Relaxed point defects in Ta3Rb3W13S32 (P-6)

Each is one defect in a periodic cell, named by the atoms that it adds and removes. Nearby atoms may have rearranged, and its site needn't be the most stable one. Unless it was free, the lattice is the bulk crystal's, which may come from another functional.

Rb in place of one W atom (Rb7S64Ta6W25, charge -2, atomic moments summing to 2.3 μB), relaxed in r2SCAN+rVV10:
102
Lattice="6.4052 -11.0941 0 -6.4052 -11.0941 0 0 0 -17.0843" pbc="T T T"
W 0.033 -16.593 -17.079
W -1.568 -13.951 -17.079
W 1.522 -13.887 -17.079
W 0.002 -11.114 -17.078
W -1.599 -8.318 -17.082
W 1.576 -8.34 -17.081
W -3.212 -5.569 -17.079
W 0.009 -5.579 -17.082
W 3.194 -5.557 -17.078
S 3.182 -9.304 -15.568
S -3.237 -9.23 -15.569
S 0.038 -3.706 -15.569
S -1.604 -17.475 -15.52
S 1.622 -17.487 -15.495
S -3.135 -14.882 -15.494
S 3.1 -14.864 -15.518
S -0.005 -14.811 -15.489
S -1.512 -12.096 -15.518
S 1.502 -12.065 -15.495
S -0.021 -9.251 -15.522
S -1.588 -6.481 -15.523
S 1.593 -6.508 -15.522
S 0.056 -20.011 -15.382
S -4.536 -12.263 -15.384
S 4.468 -12.159 -15.386
Rb -3.063 -11.016 -12.896
Rb 4.657 -8.26 -12.895
Rb -1.593 -2.957 -12.896
S 0.037 -20.354 -10.108
S 1.601 -17.566 -10.101
S -1.598 -17.522 -10.099
S -3.193 -14.795 -10.102
S 0.003 -14.797 -10.105
S 3.164 -14.821 -10.099
S -4.827 -12.045 -10.108
S -1.555 -12.046 -10.1
S 1.604 -12.029 -10.102
S 4.801 -11.99 -10.108
S 3.158 -9.268 -10.101
S -3.191 -9.2 -10.101
S -0.003 -9.248 -10.099
S -1.593 -6.471 -10.099
S 1.607 -6.481 -10.099
S 0.044 -3.733 -10.101
W 1.606 -19.393 -8.544
W 0.022 -16.624 -8.545
W -4.778 -13.882 -8.544
W -1.589 -13.896 -8.544
W 1.579 -13.864 -8.545
W -6.401 -11.096 -8.543
Ta -3.195 -11.095 -8.544
W 0.026 -11.091 -8.544
W 3.185 -11.108 -8.544
W -1.582 -8.308 -8.544
W 1.584 -8.318 -8.544
Ta 4.803 -8.323 -8.544
W -3.204 -5.571 -8.544
W 0.009 -5.571 -8.544
W 3.191 -5.534 -8.545
Ta -1.597 -2.781 -8.544
S 0.036 -20.353 -6.978
S 1.601 -17.565 -6.988
S -1.598 -17.521 -6.99
S -3.193 -14.795 -6.987
S 0.003 -14.797 -6.984
S 3.164 -14.821 -6.989
S -4.826 -12.045 -6.978
S -1.554 -12.046 -6.989
S 1.604 -12.029 -6.986
S 4.8 -11.991 -6.978
S 3.158 -9.268 -6.987
S -3.191 -9.2 -6.987
S -0.003 -9.248 -6.989
S -1.593 -6.471 -6.99
S 1.607 -6.482 -6.99
S 0.044 -3.734 -6.987
Rb -3.037 -11.003 -4.191
Rb 4.632 -8.241 -4.193
Rb -1.594 -2.985 -4.191
S 0.058 -19.975 -1.728
S -4.505 -12.282 -1.725
S 4.436 -12.175 -1.724
S -1.605 -17.468 -1.556
S 1.623 -17.479 -1.581
S -3.13 -14.887 -1.581
S 3.095 -14.868 -1.558
S -0.005 -14.811 -1.583
S -1.506 -12.098 -1.557
S 1.494 -12.067 -1.58
S -0.021 -9.253 -1.554
S -1.589 -6.48 -1.554
S 1.595 -6.507 -1.554
S 3.18 -9.302 -1.516
S -3.235 -9.229 -1.515
S 0.039 -3.708 -1.515
Ta -1.575 -19.313 -0.001
W 1.601 -19.236 -0.001
W -4.64 -13.988 -0.001
Ta 4.678 -13.92 -0.001
Ta -3.116 -11.197 -0.001
W 3.027 -11.203 -0.001
Rb -0.003 -0.017 -0.048

Rb in place of one S atom (Rb7S63Ta6W26, charge -1), loosely relaxed in r2SCAN+rVV10:
102
Lattice="6.4052 -11.0941 0 -6.4052 -11.0941 0 0 0 -17.0843" pbc="T T T"
W -4.761 -13.872 -17.08
W -1.574 -13.888 -17.058
W 1.586 -13.859 -17.061
W -6.39 -11.08 -17.073
Ta -3.134 -11.069 -17.082
Ta -1.589 -2.764 -17.077
W 0.027 -16.624 -17.029
W -4.775 -8.291 -17.042
Ta 4.779 -8.326 -17.037
W -3.188 -5.572 -17.05
W 3.173 -5.53 -17.044
S 0.053 -20.359 -15.489
S 1.62 -17.567 -15.481
S -1.617 -17.517 -15.488
S -3.194 -14.773 -15.497
S 0.011 -14.782 -15.487
S 3.178 -14.81 -15.512
S -4.803 -12.031 -15.54
S -1.46 -11.964 -15.54
S 1.591 -11.978 -15.51
S 4.795 -11.965 -15.519
S 3.025 -9.265 -15.522
S -3.055 -9.172 -15.522
S -1.525 -6.481 -15.506
S 1.529 -6.513 -15.51
S 0.054 -3.718 -15.532
Rb 0.105 -9.229 -13.684
Rb -1.577 -19.358 -12.878
Rb -3.295 -11.278 -12.881
Rb -1.635 -2.865 -12.876
S 0.036 -20.359 -10.116
S 1.594 -17.566 -10.117
S -1.605 -17.519 -10.113
S -3.205 -14.793 -10.112
S -0.005 -14.796 -10.121
S 3.157 -14.82 -10.113
S -4.845 -12.053 -10.104
S -1.564 -12.047 -10.12
S 1.6 -12.029 -10.123
S 4.793 -11.986 -10.115
S 3.156 -9.263 -10.126
S -3.198 -9.208 -10.129
S -0.009 -9.246 -10.121
S -1.6 -6.468 -10.12
S 1.598 -6.477 -10.116
S 0.033 -3.731 -10.112
W 1.604 -19.394 -8.561
W 0.017 -16.623 -8.56
W -1.597 -13.895 -8.561
W 1.57 -13.862 -8.561
Ta 4.799 -13.874 -8.554
Ta -3.201 -11.096 -8.558
W 0.02 -11.095 -8.565
W 3.174 -11.103 -8.56
W -1.592 -8.306 -8.568
W 1.58 -8.314 -8.565
Ta 4.798 -8.321 -8.56
W -3.21 -5.573 -8.562
W -0.001 -5.571 -8.559
W 3.182 -5.533 -8.559
W -4.789 -13.888 -8.547
W 6.399 -11.095 -8.547
S 0.033 -20.347 -6.991
S 1.596 -17.566 -7.005
S -1.604 -17.521 -7.005
S -3.197 -14.797 -6.998
S -0.004 -14.795 -7
S 3.152 -14.823 -7.004
S -4.832 -12.046 -6.986
S -1.559 -12.046 -7.007
S 1.595 -12.026 -7.003
S 4.785 -11.985 -6.99
S 3.152 -9.261 -7.002
S -3.194 -9.201 -7.004
S -0.01 -9.247 -7.015
S -1.601 -6.475 -7.006
S 1.598 -6.483 -7.007
S 0.029 -3.737 -6.992
Rb 4.737 -13.965 -4.206
Rb -3.05 -11.028 -4.195
Rb 4.695 -8.241 -4.184
S -1.531 -12.064 -1.56
S 1.641 -12.073 -1.599
S 4.812 -11.964 -1.559
S -0.017 -9.266 -1.643
S 1.619 -6.487 -1.554
S -1.607 -6.445 -1.573
S 0.056 -3.705 -1.563
S 0.043 -20.323 -1.522
S 1.602 -17.566 -1.503
S -1.6 -17.524 -1.489
S -3.17 -14.801 -1.53
S 0.009 -14.811 -1.518
S 3.16 -14.832 -1.525
S -4.798 -12.02 -1.548
S -3.162 -9.163 -1.534
S 3.121 -9.245 -1.53
W 0.116 -11.078 -0.098
W 3.161 -11.128 -0.007
W 1.42 -8.305 -0.022
W -1.455 -8.238 -0.045
W 0.006 -5.552 -0.015

Rb in place of one S atom (Rb7S63Ta6W26, charge -3, atomic moments summing to 1.7 μB), loosely relaxed in r2SCAN+rVV10:
102
Lattice="6.4052 -11.0941 0 -6.4052 -11.0941 0 0 0 -17.0843" pbc="T T T"
W 0.028 -16.607 -17.051
W -1.584 -13.868 -17.064
W 1.579 -13.837 -17.067
W -4.779 -8.287 -17.063
Ta 4.793 -8.309 -17.062
W -3.191 -5.566 -17.067
W 3.184 -5.519 -17.07
Ta -1.596 -2.763 -17.081
S 0.05 -20.35 -15.51
S 1.616 -17.557 -15.503
S -1.607 -17.503 -15.509
S -3.2 -14.77 -15.512
S 0.006 -14.768 -15.5
S 3.17 -14.805 -15.52
S -4.821 -12.029 -15.544
S -1.509 -11.958 -15.526
S 1.58 -11.952 -15.522
S 4.792 -11.964 -15.526
S -3.1 -9.189 -15.515
S 3.075 -9.246 -15.524
S -1.546 -6.514 -15.53
S 1.565 -6.524 -15.538
S 0.044 -3.728 -15.536
Rb 0.135 -9.108 -13.646
Rb -1.554 -19.342 -12.842
Rb 4.719 -13.995 -12.816
Rb -3.308 -11.255 -12.827
S 1.63 -12.014 -10.256
S -1.565 -6.459 -10.266
S 0.034 -20.368 -10.157
S 1.585 -17.567 -10.156
S -3.21 -14.798 -10.157
S -0.012 -14.804 -10.16
S -1.569 -12.054 -10.162
S 3.147 -9.271 -10.165
S -3.202 -9.205 -10.169
S 1.584 -6.492 -10.156
S -1.615 -17.523 -10.149
S 3.116 -14.854 -10.12
S -4.851 -12.057 -10.13
S 4.788 -11.998 -10.15
S -0.045 -9.275 -10.136
S 0.025 -3.737 -10.145
W 1.594 -19.396 -8.599
W 0.005 -16.629 -8.6
W -1.603 -13.905 -8.601
Ta 4.782 -13.89 -8.593
W 1.53 -13.761 -8.604
W 0.09 -11.183 -8.609
Ta -3.196 -11.093 -8.597
W 3.151 -11.122 -8.602
W 6.389 -11.099 -8.581
W 1.568 -8.331 -8.608
Ta 4.795 -8.33 -8.599
W -1.621 -8.202 -8.611
W -3.124 -5.675 -8.605
W -0.034 -5.596 -8.602
W 3.17 -5.539 -8.6
W 1.616 -2.804 -8.584
S 3.11 -14.858 -7.081
S -0.047 -9.276 -7.093
S 1.583 -6.499 -7.053
S 0.03 -20.352 -7.022
S 1.591 -17.563 -7.049
S -1.614 -17.525 -7.048
S -3.2 -14.805 -7.032
S -0.009 -14.802 -7.045
S -1.561 -12.052 -7.049
S -4.832 -12.048 -7.027
S 1.623 -12.013 -6.959
S 4.775 -12.001 -7.029
S 3.14 -9.269 -7.046
S -3.194 -9.197 -7.045
S -1.569 -6.466 -6.951
S 0.018 -3.747 -7.036
Rb 4.688 -14.028 -4.315
Rb -3.03 -11.029 -4.301
Rb 4.713 -8.226 -4.29
S -4.815 -12.023 -1.564
S -1.546 -12.041 -1.567
S 1.615 -12.027 -1.577
S 4.798 -11.97 -1.566
S 3.175 -9.251 -1.576
S -3.193 -9.175 -1.571
S -0.001 -9.235 -1.618
S -1.598 -6.448 -1.575
S 1.619 -6.45 -1.579
S 0.041 -3.715 -1.564
S 0.043 -20.322 -1.545
S 1.603 -17.551 -1.524
S -1.59 -17.506 -1.523
S -3.176 -14.782 -1.542
S 0.006 -14.782 -1.528
S 3.154 -14.814 -1.534
W 0.05 -11.045 -0.06
W -1.541 -8.302 -0.058
W 1.553 -8.305 -0.073
W 0.005 -22.173 -0.004
W -4.775 -13.869 -0.004
Ta -3.164 -11.061 -0.007
W 3.168 -11.089 -0.009
W 0.007 -5.569 -0.018

Ta in place of one Rb atom (Rb5S64Ta7W26, charge +2, atomic moments summing to 1.4 μB), relaxed in r2SCAN+rVV10:
102
Lattice="6.4052 -11.0941 0 -6.4052 -11.0941 0 0 0 -17.0843" pbc="T T T"
Ta -1.591 -19.396 -16.954
W 3.193 -11.083 -16.957
W 1.607 -19.39 -16.91
W -3.205 -16.61 -16.943
W 0.031 -16.606 -16.944
W -4.748 -13.87 -16.909
W -1.597 -13.883 -16.9
W 1.581 -13.842 -16.941
W -6.381 -11.057 -16.92
Ta -3.183 -11.078 -16.905
W 0.033 -11.052 -16.898
W -1.555 -8.304 -16.899
W 1.597 -8.295 -16.945
W -3.193 -5.563 -16.94
W 0.023 -5.555 -16.942
Ta -1.586 -2.763 -16.947
S 0.029 -20.324 -15.364
S -1.587 -17.501 -15.406
S 1.604 -17.534 -15.379
S -3.185 -14.807 -15.352
S 0.025 -14.792 -15.372
S 3.166 -14.807 -15.404
S 1.637 -12.012 -15.38
S 4.794 -11.963 -15.393
S 3.169 -9.25 -15.406
S 0.039 -9.211 -15.352
S 1.619 -6.464 -15.391
S -1.576 -6.437 -15.376
S 0.046 -3.727 -15.386
S -4.836 -12.036 -15.297
S -1.528 -12.036 -15.289
S -3.181 -9.168 -15.292
Ta -3.181 -11.075 -13.797
Rb 4.755 -13.932 -12.773
Rb 4.711 -8.242 -12.769
S -3.218 -14.805 -10.253
S -0.007 -14.804 -10.254
S -4.841 -12.045 -10.28
S -1.592 -12.04 -10.296
S -3.21 -9.227 -10.293
S -0.013 -9.246 -10.258
S 0.018 -20.363 -10.235
S 1.58 -17.567 -10.246
S -1.617 -17.515 -10.211
S 3.138 -14.831 -10.217
S 1.599 -12.037 -10.246
S 4.775 -11.982 -10.223
S 3.135 -9.275 -10.215
S -1.612 -6.465 -10.247
S 1.591 -6.488 -10.233
S 0.021 -3.745 -10.226
W 1.598 -19.404 -8.703
W 3.177 -16.678 -8.683
W 0.009 -16.623 -8.681
W -1.609 -13.894 -8.717
W 1.554 -13.867 -8.683
Ta 4.789 -13.873 -8.67
Ta -3.217 -11.1 -8.715
W 0.003 -11.098 -8.718
W 3.158 -11.109 -8.666
W -1.604 -8.313 -8.717
W 1.558 -8.323 -8.679
Ta 4.789 -8.325 -8.667
W -0.005 -5.584 -8.681
W 3.166 -5.528 -8.678
W 1.608 -2.789 -8.697
W -0.004 -0.01 -8.683
S -1.574 -12.05 -7.167
S -0.04 -9.262 -7.152
S -3.202 -9.213 -7.154
S 0.036 -20.359 -7.12
S 1.583 -17.582 -7.133
S -1.615 -17.514 -7.124
S -3.206 -14.781 -7.141
S -0.028 -14.79 -7.135
S 3.137 -14.831 -7.125
S -4.832 -12.05 -7.131
S 1.564 -12.03 -7.132
S 4.786 -11.989 -7.107
S 3.134 -9.267 -7.11
S -1.614 -6.491 -7.141
S 1.587 -6.487 -7.124
S 0.031 -3.738 -7.126
Rb -3.016 -11.061 -4.367
Rb 4.702 -8.195 -4.352
Rb -1.653 -2.941 -4.35
S 0.064 -20.339 -1.42
S 1.613 -17.568 -1.402
S -1.587 -17.499 -1.424
S -3.179 -14.761 -1.398
S -0.008 -14.765 -1.403
S 3.171 -14.806 -1.417
S -4.795 -12.021 -1.38
S -1.556 -12.019 -1.359
S 1.589 -12 -1.405
S 4.828 -11.966 -1.422
S -3.173 -9.203 -1.369
S -0.005 -9.237 -1.392
S 3.168 -9.244 -1.436
S -1.581 -6.478 -1.395
S 1.615 -6.46 -1.417
S 0.068 -3.704 -1.408

Ta in place of one Rb atom (Rb5S64Ta7W26, charge -2, atomic moments summing to 2.5 μB), loosely relaxed in r2SCAN+rVV10:
102
Lattice="6.4052 -11.0941 0 -6.4052 -11.0941 0 0 0 -17.0843" pbc="T T T"
Ta -1.6 -19.408 -17.059
W 0.019 -16.606 -17.063
W 3.196 -16.648 -17.055
W -1.659 -13.908 -17.074
W 3.175 -11.087 -17.054
W 1.578 -8.308 -17.053
W 0.005 -5.562 -17.074
W 3.184 -5.523 -17.064
Ta -1.587 -2.76 -17.06
W 1.612 -19.369 -17.041
W 1.561 -13.838 -17.048
W -6.381 -11.075 -17.035
Ta -3.212 -11.076 -16.992
W 0.003 -11.058 -17.018
W -1.578 -8.291 -17.04
S 0.048 -20.335 -15.485
S -1.602 -17.505 -15.51
S 1.593 -17.531 -15.492
S -3.203 -14.794 -15.472
S -0.032 -14.778 -15.505
S 3.162 -14.798 -15.506
S 1.6 -12.008 -15.483
S 4.793 -11.966 -15.493
S -0.009 -9.221 -15.47
S 3.157 -9.248 -15.495
S 1.599 -6.466 -15.509
S -1.589 -6.436 -15.5
S 0.068 -3.725 -15.526
S -3.185 -9.121 -15.388
S -4.87 -12.073 -15.316
S -1.569 -12.029 -15.328
Ta -3.264 -11.019 -13.972
Rb -1.565 -19.373 -12.833
Rb -1.523 -2.826 -12.845
S -4.827 -12.045 -10.151
S -1.579 -12.039 -10.162
S -3.197 -9.222 -10.159
S 0.038 -20.362 -10.124
S 1.596 -17.57 -10.133
S -1.608 -17.523 -10.121
S -3.207 -14.797 -10.134
S -0.004 -14.798 -10.141
S 3.161 -14.821 -10.131
S 1.598 -12.028 -10.135
S 4.794 -11.985 -10.128
S 3.155 -9.263 -10.126
S -0.011 -9.248 -10.134
S -1.6 -6.475 -10.13
S 1.598 -6.483 -10.122
S 0.037 -3.737 -10.122
W 0.016 -16.624 -8.575
W -4.786 -13.876 -8.571
W -1.6 -13.889 -8.588
W 1.571 -13.865 -8.579
W -6.396 -11.106 -8.567
Ta -3.206 -11.098 -8.588
W 0.008 -11.096 -8.587
W 3.174 -11.104 -8.569
W -4.79 -8.309 -8.578
W -1.599 -8.318 -8.581
W 1.576 -8.319 -8.569
Ta 4.8 -8.324 -8.563
W -3.21 -5.573 -8.576
W 0 -5.576 -8.567
W 3.181 -5.535 -8.567
Ta -1.604 -2.782 -8.568
S 0.043 -20.358 -7.006
S 1.596 -17.571 -7.022
S -1.603 -17.518 -7.015
S -3.197 -14.79 -7.019
S -0.008 -14.792 -7.022
S 3.153 -14.823 -7.019
S -4.827 -12.048 -7
S -1.565 -12.048 -7.029
S 1.587 -12.03 -7.023
S 4.792 -11.987 -7.004
S -0.017 -9.255 -7.026
S 3.151 -9.265 -7.006
S -3.195 -9.212 -7.014
S -1.605 -6.481 -7.021
S 1.597 -6.484 -7.014
S 0.035 -3.735 -7.009
Rb -3.071 -11.073 -4.234
Rb 4.755 -8.243 -4.242
Rb -1.646 -2.878 -4.241
S -3.196 -14.812 -1.57
S 0.051 -20.349 -1.532
S 1.602 -17.552 -1.529
S -1.595 -17.512 -1.53
S -0.007 -14.769 -1.53
S 3.153 -14.794 -1.518
S -4.806 -12.024 -1.508
S -1.585 -12.022 -1.473
S 1.579 -12.008 -1.511
S 4.806 -11.964 -1.528
S 3.154 -9.254 -1.532
S -3.189 -9.211 -1.492
S -0.012 -9.247 -1.515
S -1.606 -6.463 -1.531
S 1.6 -6.481 -1.535
S 0.043 -3.716 -1.546
W -4.725 -13.895 -0.003

Ta in place of one Rb atom (Rb5S64Ta7W26, charge -4), loosely relaxed in r2SCAN+rVV10:
102
Lattice="6.4052 -11.0941 0 -6.4052 -11.0941 0 0 0 -17.0843" pbc="T T T"
W 1.571 -19.388 -17.022
W 3.151 -16.661 -17.022
W -0.034 -16.613 -17.021
W 1.532 -13.856 -17.014
Ta 4.757 -13.866 -17.032
W -1.629 -13.813 -16.988
W -0.093 -11.153 -16.989
Ta -3.248 -11.104 -16.996
W 3.114 -11.084 -17.032
W 6.389 -11.102 -17.033
W -1.648 -8.323 -17.003
W 1.535 -8.275 -17.028
Ta 4.749 -8.322 -17.041
W -0.037 -5.575 -17.027
W 3.09 -5.566 -17.029
W 1.574 -2.765 -17.016
S -0.007 -20.351 -15.477
S 1.546 -17.557 -15.465
S -1.661 -17.517 -15.488
S -3.24 -14.798 -15.463
S 3.122 -14.814 -15.465
S 4.748 -11.966 -15.482
S -0.049 -9.262 -15.461
S 3.106 -9.243 -15.476
S -1.644 -6.469 -15.463
S -0.01 -3.728 -15.473
S -0.044 -14.79 -15.447
S -4.869 -12.037 -15.425
S 1.556 -12.023 -15.449
S -3.246 -9.215 -15.421
S 1.534 -6.475 -15.436
S -1.669 -12.013 -15.348
Rb -1.609 -19.374 -12.807
Rb -1.533 -2.779 -12.785
Ta -3.145 -11.12 -11.689
S -4.86 -12.11 -10.545
S -1.444 -12.102 -10.528
S -3.15 -9.141 -10.514
S 0.072 -20.362 -10.205
S 1.633 -17.585 -10.154
S -1.554 -17.525 -10.154
S -3.155 -14.818 -10.218
S 0.032 -14.809 -10.162
S 3.202 -9.276 -10.15
S 0.054 -9.248 -10.22
S -1.539 -6.488 -10.153
S 1.642 -6.485 -10.159
S 3.209 -14.82 -10.149
S 1.645 -12.013 -10.148
S 4.846 -11.967 -10.14
S 0.097 -3.747 -10.149
Ta -3.157 -11.11 -8.852
Ta -1.556 -19.422 -8.601
W -3.176 -16.635 -8.609
W 0.064 -16.63 -8.597
W -4.672 -13.911 -8.615
W -1.614 -13.931 -8.62
W 1.607 -13.862 -8.608
W 3.223 -11.107 -8.578
W -6.345 -11.036 -8.598
W 0.056 -11.02 -8.612
W -4.804 -8.354 -8.616
W -1.482 -8.367 -8.621
W 1.623 -8.322 -8.608
W -3.159 -5.587 -8.612
W 0.051 -5.58 -8.592
Ta -1.538 -2.776 -8.597
S -4.711 -12.016 -7.159
S -1.583 -12.015 -7.181
S -3.144 -9.296 -7.176
S 1.655 -17.596 -7.062
S 0.03 -14.784 -7.055
S 3.203 -14.827 -7.059
S -1.564 -6.504 -7.062
S 0.076 -20.351 -7.02
S -1.555 -17.523 -7.045
S -3.154 -14.816 -7.042
S 1.618 -12.033 -7.048
S 4.861 -11.989 -7.026
S 3.2 -9.261 -7.033
S 0.05 -9.242 -7.039
S 1.647 -6.487 -7.047
S 0.098 -3.723 -7.042
Rb -3.068 -11.065 -4.359
Rb 4.722 -8.218 -4.287
Rb -1.634 -2.902 -4.306
S 0.001 -20.351 -1.514
S 1.547 -17.556 -1.493
S -1.656 -17.507 -1.493
S -3.219 -14.781 -1.467
S -0.06 -14.773 -1.479
S 3.11 -14.814 -1.499
S -4.859 -12.046 -1.518
S -1.638 -12.031 -1.517
S 1.527 -12.018 -1.484
S 4.746 -11.972 -1.508
S -0.06 -9.285 -1.461
S -3.235 -9.213 -1.493
S 3.099 -9.245 -1.513
S -1.646 -6.486 -1.486
S 1.532 -6.476 -1.533
S -0.003 -3.723 -1.502

Ta in place of one Rb atom (Rb5S64Ta7W26, charge +1, atomic moments summing to 2.1 μB), loosely relaxed in r2SCAN+rVV10:
102
Lattice="6.4052 -11.0941 0 -6.4052 -11.0941 0 0 0 -17.0843" pbc="T T T"
W 0.018 -22.146 -16.962
Ta -1.598 -19.394 -16.995
W 1.598 -19.389 -16.958
W -3.211 -16.611 -16.986
W 0.024 -16.604 -16.987
W -4.75 -13.87 -16.956
W 1.574 -13.839 -16.981
W 3.187 -11.079 -16.995
W -1.558 -8.305 -16.95
W 1.592 -8.293 -16.987
W -3.199 -5.56 -16.981
W 0.017 -5.553 -16.986
Ta -1.59 -2.759 -16.985
W -1.607 -13.882 -16.95
Ta -3.19 -11.075 -16.923
W 0.025 -11.047 -16.948
S 0.024 -20.321 -15.404
S -1.594 -17.5 -15.443
S 1.597 -17.536 -15.423
S -3.19 -14.805 -15.397
S 0.013 -14.788 -15.415
S 3.162 -14.804 -15.44
S 1.625 -12.005 -15.421
S 4.792 -11.959 -15.429
S 0.03 -9.211 -15.396
S 3.164 -9.244 -15.44
S 1.613 -6.461 -15.432
S -1.581 -6.44 -15.422
S 0.044 -3.724 -15.427
S -4.857 -12.045 -15.32
S -1.516 -12.046 -15.313
S -3.186 -9.146 -15.324
Ta -3.186 -11.067 -13.824
Rb 4.722 -8.243 -12.769
Rb -1.639 -2.845 -12.773
S 0.024 -20.364 -10.2
S 1.589 -17.57 -10.205
S -1.611 -17.519 -10.179
S -3.212 -14.806 -10.21
S -0.004 -14.804 -10.212
S 3.145 -14.831 -10.185
S -4.834 -12.047 -10.236
S -1.586 -12.042 -10.247
S 1.6 -12.038 -10.206
S 4.783 -11.988 -10.19
S 3.142 -9.277 -10.184
S -3.204 -9.23 -10.247
S -0.007 -9.249 -10.213
S -1.606 -6.472 -10.206
S 1.593 -6.488 -10.194
S 0.028 -3.744 -10.192
W 1.603 -19.405 -8.661
W -4.791 -13.883 -8.655
W -1.605 -13.895 -8.67
Ta -3.209 -11.103 -8.669
W 0.007 -11.099 -8.671
W -1.599 -8.321 -8.671
W 0.014 -16.626 -8.643
W 1.562 -13.868 -8.644
Ta 4.793 -13.882 -8.634
W 3.167 -11.113 -8.631
W 1.568 -8.322 -8.64
Ta 4.792 -8.328 -8.632
W -3.217 -5.583 -8.644
W -0.006 -5.58 -8.641
W 3.173 -5.535 -8.639
W -0.001 -0.011 -8.646
S 0.039 -20.361 -7.081
S 1.59 -17.582 -7.094
S -1.609 -17.518 -7.086
S -3.203 -14.788 -7.098
S -0.02 -14.794 -7.093
S 3.144 -14.832 -7.084
S -4.83 -12.052 -7.087
S -1.568 -12.052 -7.117
S 1.575 -12.032 -7.091
S 4.791 -11.992 -7.072
S -0.029 -9.262 -7.107
S 3.141 -9.271 -7.073
S -3.198 -9.213 -7.107
S -1.608 -6.492 -7.098
S 1.59 -6.488 -7.085
S 0.036 -3.739 -7.084
Rb -3.032 -11.061 -4.347
Rb 4.71 -8.207 -4.341
Rb -1.65 -2.926 -4.337
S 0.055 -20.337 -1.463
S -1.592 -17.498 -1.466
S 3.165 -14.802 -1.453
S 4.821 -11.963 -1.46
S 3.163 -9.242 -1.475
S 1.608 -6.459 -1.461
S 0.061 -3.701 -1.451
S 1.607 -17.564 -1.446
S -3.186 -14.765 -1.445
S -0.011 -14.763 -1.448
S -4.794 -12.014 -1.415
S -1.572 -12.012 -1.398
S 1.586 -11.998 -1.447
S -3.18 -9.211 -1.408
S -0.006 -9.233 -1.44
S -1.588 -6.473 -1.441

Ta in place of one Rb atom (Rb5S64Ta7W26, charge -1, atomic moments summing to 3.2 μB), loosely relaxed in r2SCAN+rVV10:
102
Lattice="6.4052 -11.0941 0 -6.4052 -11.0941 0 0 0 -17.0843" pbc="T T T"
W 0.008 -22.164 -17.05
Ta -1.605 -19.398 -17.062
W 0.022 -16.603 -17.051
Ta 4.811 -13.852 -17.053
W 3.178 -11.084 -17.057
W 1.579 -8.299 -17.053
W 0.005 -5.555 -17.055
W 3.185 -5.517 -17.054
W 1.607 -19.375 -17.044
W -4.767 -13.868 -17.043
W -1.6 -13.881 -17.033
W 1.574 -13.842 -17.045
Ta -3.195 -11.071 -17.02
W 0.017 -11.074 -17.026
W -1.589 -8.292 -17.031
W -3.206 -5.553 -17.048
S 0.036 -20.33 -15.494
S -1.602 -17.504 -15.505
S 1.597 -17.542 -15.491
S -3.196 -14.788 -15.477
S 0.005 -14.782 -15.482
S 3.165 -14.8 -15.498
S 1.61 -12.01 -15.485
S 4.793 -11.959 -15.495
S -0.002 -9.223 -15.479
S 3.157 -9.243 -15.499
S 1.602 -6.464 -15.5
S -1.594 -6.444 -15.49
S 0.043 -3.723 -15.498
S -4.876 -12.056 -15.376
S -1.554 -12.037 -15.405
S -3.2 -9.164 -15.404
Ta -3.251 -11.092 -13.917
Rb -1.58 -19.377 -12.814
Rb -1.561 -2.812 -12.814
S -1.577 -12.042 -10.16
S -3.197 -9.222 -10.158
S 0.036 -20.364 -10.125
S 1.595 -17.572 -10.135
S -1.608 -17.524 -10.122
S -3.207 -14.799 -10.135
S -0.003 -14.8 -10.143
S 3.159 -14.824 -10.131
S -4.831 -12.049 -10.147
S 1.599 -12.031 -10.136
S 4.793 -11.985 -10.126
S -0.008 -9.25 -10.136
S 3.153 -9.268 -10.127
S -1.6 -6.476 -10.133
S 1.597 -6.485 -10.125
S 0.036 -3.739 -10.125
W 0.017 -16.626 -8.578
W -4.787 -13.882 -8.574
W -1.599 -13.893 -8.591
W 1.571 -13.867 -8.58
Ta -3.205 -11.101 -8.587
W 0.011 -11.098 -8.589
W 3.174 -11.108 -8.569
W -4.795 -8.308 -8.581
W -1.594 -8.318 -8.586
W 1.575 -8.321 -8.572
Ta 4.798 -8.326 -8.566
W -3.211 -5.576 -8.578
W -0.001 -5.577 -8.571
W 3.18 -5.536 -8.571
Ta -1.606 -2.784 -8.569
W 0.005 -0.011 -8.567
S 0.041 -20.358 -7.007
S 1.596 -17.573 -7.024
S -1.603 -17.519 -7.019
S -3.197 -14.793 -7.023
S -0.008 -14.796 -7.025
S 3.151 -14.827 -7.021
S -4.829 -12.052 -7.004
S -1.563 -12.051 -7.032
S 1.587 -12.033 -7.023
S 4.791 -11.99 -7.005
S -0.016 -9.257 -7.029
S 3.149 -9.268 -7.009
S -3.194 -9.21 -7.022
S -1.604 -6.483 -7.025
S 1.597 -6.486 -7.018
S 0.035 -3.738 -7.012
Rb -3.069 -11.071 -4.264
Rb 4.737 -8.229 -4.266
Rb -1.643 -2.887 -4.266
S 0.046 -20.336 -1.538
S -1.599 -17.496 -1.525
S 1.601 -17.549 -1.521
S -3.192 -14.773 -1.521
S -0.005 -14.77 -1.518
S 3.159 -14.801 -1.518
S -4.812 -12.023 -1.506
S -1.566 -12.026 -1.486
S 1.589 -12.007 -1.517
S 4.801 -11.965 -1.535
S -3.19 -9.195 -1.501
S -0.016 -9.237 -1.51
S 3.151 -9.246 -1.534
S -1.599 -6.462 -1.517
S 1.6 -6.465 -1.525
S 0.047 -3.71 -1.526
